Relaxed structures: Fm-3m NdSe(100) on Fm-3m Cu(111)

3 cells of NdSe(100) on 10 of Cu(111), with [011] along [1-21]; the film is strained by +3.8% and −0.1% in the plane and −0.3% along its normal. The learned potential PET-MAD placed the film on the substrate, for up to three pairs of terminations. DFT then relaxed up to 6 Å on each side of the interface, with the rest of the substrate held and the rest of the film rigid, and the same atoms of each slab alone.

The interface (60 Cu, 12 Nd and 12 Se atoms), relaxed in r2SCAN+rVV10:
84
Lattice="0 4.3716 0 -12.6197 0 0 0 0 35.84" pbc="T T F"
Cu -11.357 0.724 6.762
Cu -8.833 0.724 6.762
Cu -6.309 0.724 6.762
Cu -3.785 0.724 6.762
Cu -1.261 0.724 6.762
Cu -10.095 2.909 6.762
Cu -7.571 2.909 6.762
Cu -5.047 2.909 6.762
Cu -2.523 2.909 6.762
Cu 0.001 2.909 6.762
Cu -10.096 1.452 8.789
Cu -7.572 1.452 8.789
Cu -5.048 1.452 8.789
Cu -2.524 1.452 8.789
Cu 0 1.452 8.789
Cu -11.358 3.638 8.789
Cu -8.834 3.638 8.789
Cu -6.31 3.638 8.789
Cu -3.786 3.638 8.789
Cu -1.262 3.638 8.789
Cu -12.615 0.002 10.822
Cu -10.091 0.002 10.822
Cu -7.567 0.002 10.822
Cu -5.043 0.002 10.822
Cu -2.519 0.002 10.822
Cu -11.353 2.188 10.822
Cu -8.829 2.188 10.822
Cu -6.305 2.188 10.822
Cu -3.781 2.188 10.822
Cu -1.257 2.188 10.822
Cu -11.355 0.731 12.876
Cu -8.83 0.737 12.879
Cu -6.306 0.729 12.87
Cu -3.781 0.737 12.879
Cu -1.256 0.731 12.877
Cu -12.616 2.914 12.857
Cu -10.091 2.913 12.857
Cu -7.572 2.913 12.854
Cu -5.04 2.913 12.854
Cu -2.521 2.913 12.857
Cu -12.616 1.485 14.924
Cu -10.103 1.469 14.931
Cu -7.554 1.478 14.923
Cu -5.059 1.479 14.922
Cu -2.511 1.468 14.932
Cu -11.341 3.627 14.888
Cu -8.839 3.64 14.884
Cu -6.307 3.618 14.881
Cu -3.774 3.639 14.885
Cu -1.273 3.627 14.889
Cu -12.617 4.364 16.831
Cu -10.099 4.36 16.933
Cu -7.555 4.362 16.861
Cu -5.06 4.362 16.858
Cu -2.517 4.359 16.936
Cu -8.824 2.183 16.975
Cu -3.792 2.183 16.978
Cu -11.367 2.182 17.07
Cu -6.307 2.181 17.147
Cu -1.249 2.182 17.066
Nd -0.017 4.349 19.537
Nd -8.428 4.354 19.511
Nd -4.226 4.354 19.512
Se -10.535 2.165 19.954
Se -6.327 2.167 19.971
Se -2.118 2.164 19.952
Se -8.432 4.347 22.736
Se -4.22 4.347 22.736
Se -0.017 4.348 22.737
Nd -10.538 2.162 22.874
Nd -6.326 2.161 22.877
Nd -2.115 2.162 22.873
Se -10.534 2.162 25.771
Se -6.327 2.162 25.771
Se -2.12 2.162 25.771
Nd -8.43 4.348 25.801
Nd -4.223 4.348 25.801
Nd -0.017 4.348 25.801
Nd -10.534 2.163 28.671
Nd -6.327 2.163 28.671
Nd -2.121 2.163 28.671
Se -8.428 4.348 28.962
Se -4.222 4.348 28.962
Se -0.015 4.348 28.962

The strained slab of Fm-3m NdSe(100) alone (12 Nd and 12 Se atoms), relaxed in r2SCAN+rVV10:
24
Lattice="0 4.3716 0 -12.6197 0 0 0 0 22.4" pbc="T T F"
Se -10.533 2.155 6.658
Se -6.326 2.155 6.658
Se -2.12 2.155 6.657
Nd -8.43 4.341 6.999
Nd -4.223 4.341 6.999
Nd -0.017 4.341 6.999
Nd -10.533 2.152 9.729
Nd -6.327 2.153 9.729
Nd -2.12 2.152 9.729
Se -8.43 4.338 9.815
Se -4.223 4.338 9.815
Se -0.017 4.338 9.815
Se -10.533 2.15 12.695
Se -6.326 2.15 12.695
Se -2.12 2.15 12.695
Nd -8.429 4.336 12.725
Nd -4.223 4.336 12.725
Nd -0.016 4.336 12.725
Nd -10.533 2.151 15.595
Nd -6.327 2.151 15.595
Nd -2.12 2.151 15.595
Se -8.428 4.336 15.886
Se -4.221 4.336 15.886
Se -0.015 4.336 15.886
